Relaxed crystal structures

Mg24Zn7SnTe32 (P-43m), relaxed in HSEsol:
{"group": "P-43m", "cell": {"a": 12.726}, "sites": [["Mg", "12i", 0.2447, 0.2447, 0.4993], ["Mg", "12i", 0.2498, 0.2498, 0.0001], ["Zn", "1a", 0, 0, 0], ["Zn", "3c", 0, 0.5, 0.5], ["Zn", "3d", 0.5, 0, 0], ["Sn", "1b", 0.5, 0.5, 0.5], ["Te", "4e", 0.1209, 0.1209, 0.1209], ["Te", "4e", 0.6377, 0.6377, 0.6377], ["Te", "12i", 0.1186, 0.1186, 0.6222], ["Te", "12i", 0.3789, 0.3789, 0.1208]]}

PbMg24Zn7Te32 (P-43m), relaxed in HSEsol:
{"group": "P-43m", "cell": {"a": 12.743}, "sites": [["Pb", "1a", 0, 0, 0], ["Mg", "12i", 0.2502, 0.2502, 0.5], ["Mg", "12i", 0.2556, 0.2556, 0.0008], ["Zn", "1b", 0.5, 0.5, 0.5], ["Zn", "3c", 0, 0.5, 0.5], ["Zn", "3d", 0.5, 0, 0], ["Te", "4e", 0.3791, 0.3791, 0.3791], ["Te", "4e", 0.861, 0.861, 0.861], ["Te", "12i", 0.121, 0.121, 0.3792], ["Te", "12i", 0.3813, 0.3813, 0.8779]]}

Mg24Zn8Te31S (R3m), relaxed in HSEsol:
{"group": "R3m", "cell": {"a": 17.869, "c": 21.854}, "sites": [["Mg", "9b", 0.0754, 0.9246, 0], ["Mg", "9b", 0.0834, 0.9166, 0.5051], ["Mg", "9b", 0.2502, 0.7498, 0.3399], ["Mg", "9b", 0.2505, 0.7495, 0.8377], ["Mg", "18c", 0, 0.2499, 0.8385], ["Mg", "18c", 0.083, 0.4149, 0.0044], ["Zn", "3a", 0, 0, 0.3382], ["Zn", "3a", 0, 0, 0.8487], ["Zn", "9b", 0.1658, 0.8342, 0.1703], ["Zn", "9b", 0.1672, 0.8328, 0.6713], ["Te", "3a", 0, 0, 0.4594], ["Te", "9b", 0.085, 0.915, 0.1277], ["Te", "9b", 0.0862, 0.9138, 0.6319], ["Te", "9b", 0.1666, 0.8334, 0.2923], ["Te", "9b", 0.1668, 0.8332, 0.7926], ["Te", "9b", 0.2527, 0.7473, 0.9643], ["Te", "9b", 0.254, 0.746, 0.4675], ["Te", "18c", 0.0858, 0.4137, 0.1311], ["Te", "18c", 0.0894, 0.4182, 0.6317], ["S", "3a", 0, 0, 0.9591]]}

Mg23HgZn8Te32 (P-42m), relaxed in HSEsol:
{"group": "P-42m", "cell": {"a": 12.686, "c": 12.68}, "sites": [["Mg", "1a", 0, 0, 0], ["Mg", "1b", 0.5, 0.5, 0.5], ["Mg", "1c", 0, 0, 0.5], ["Mg", "2e", 0.5, 0, 0], ["Mg", "2f", 0.5, 0, 0.5], ["Mg", "8o", 0, 0.25, 0.25], ["Mg", "8o", 0.2498, 0.4994, 0.2501], ["Hg", "1d", 0.5, 0.5, 0], ["Zn", "4n", 0.2499, 0.2499, 0.0002], ["Zn", "4n", 0.25, 0.25, 0.5001], ["Te", "4n", 0.1291, 0.1291, 0.3792], ["Te", "4n", 0.129, 0.129, 0.8789], ["Te", "4n", 0.3696, 0.3696, 0.8778], ["Te", "4n", 0.3709, 0.3709, 0.3792], ["Te", "8o", 0.1289, 0.3708, 0.1209], ["Te", "8o", 0.1291, 0.371, 0.621]]}

Mg24Zn8Te31Se (R3m), relaxed in HSEsol:
{"group": "R3m", "cell": {"a": 17.893, "c": 21.896}, "sites": [["Mg", "9b", 0.0783, 0.9217, 0], ["Mg", "9b", 0.0834, 0.9166, 0.5032], ["Mg", "9b", 0.2501, 0.7499, 0.3374], ["Mg", "9b", 0.2503, 0.7497, 0.8361], ["Mg", "18c", 0, 0.25, 0.8366], ["Mg", "18c", 0.0831, 0.4156, 0.0027], ["Zn", "3a", 0, 0, 0.3364], ["Zn", "3a", 0, 0, 0.8424], ["Zn", "9b", 0.1661, 0.8339, 0.1689], ["Zn", "9b", 0.167, 0.833, 0.6696], ["Te", "3a", 0, 0, 0.4574], ["Te", "9b", 0.0854, 0.9146, 0.1272], ["Te", "9b", 0.0861, 0.9139, 0.6298], ["Te", "9b", 0.1666, 0.8334, 0.2905], ["Te", "9b", 0.1667, 0.8333, 0.7907], ["Te", "9b", 0.2535, 0.7465, 0.4645], ["Te", "9b", 0.2527, 0.7473, 0.9625], ["Te", "18c", 0.0859, 0.4138, 0.1293], ["Te", "18c", 0.0881, 0.4166, 0.6296], ["Se", "3a", 0, 0, 0.9571]]}

Mg24CdZn7Te32 (P-43m), relaxed in HSEsol:
{"group": "P-43m", "cell": {"a": 12.704}, "sites": [["Mg", "12i", 0.25, 0.25, 0.4998], ["Mg", "12i", 0.2521, 0.2521, 0.0003], ["Cd", "1a", 0, 0, 0], ["Zn", "1b", 0.5, 0.5, 0.5], ["Zn", "3c", 0, 0.5, 0.5], ["Zn", "3d", 0.5, 0, 0], ["Te", "4e", 0.3791, 0.3791, 0.3791], ["Te", "4e", 0.8724, 0.8724, 0.8724], ["Te", "12i", 0.1209, 0.1209, 0.3791], ["Te", "12i", 0.3801, 0.3801, 0.8785]]}

CaMg24Zn7Te32 (P-43m), relaxed in HSEsol:
{"group": "P-43m", "cell": {"a": 12.735}, "sites": [["Ca", "1a", 0, 0, 0], ["Mg", "12i", 0.2501, 0.2501, 0.5004], ["Mg", "12i", 0.255, 0.255, 0], ["Zn", "1b", 0.5, 0.5, 0.5], ["Zn", "3c", 0, 0.5, 0.5], ["Zn", "3d", 0.5, 0, 0], ["Te", "4e", 0.1361, 0.1361, 0.1361], ["Te", "4e", 0.6209, 0.6209, 0.6209], ["Te", "12i", 0.1209, 0.1209, 0.6211], ["Te", "12i", 0.3815, 0.3815, 0.1223]]}

Mg24Zn7BeTe32 (P-43m), relaxed in HSEsol:
{"group": "P-43m", "cell": {"a": 12.649}, "sites": [["Mg", "12i", 0.2501, 0.2501, 0.0003], ["Mg", "12i", 0.2528, 0.2528, 0.4997], ["Zn", "1a", 0, 0, 0], ["Zn", "3c", 0, 0.5, 0.5], ["Zn", "3d", 0.5, 0, 0], ["Be", "1b", 0.5, 0.5, 0.5], ["Te", "4e", 0.3867, 0.3867, 0.3867], ["Te", "4e", 0.879, 0.879, 0.879], ["Te", "12i", 0.1221, 0.1221, 0.3799], ["Te", "12i", 0.3791, 0.3791, 0.8789]]}
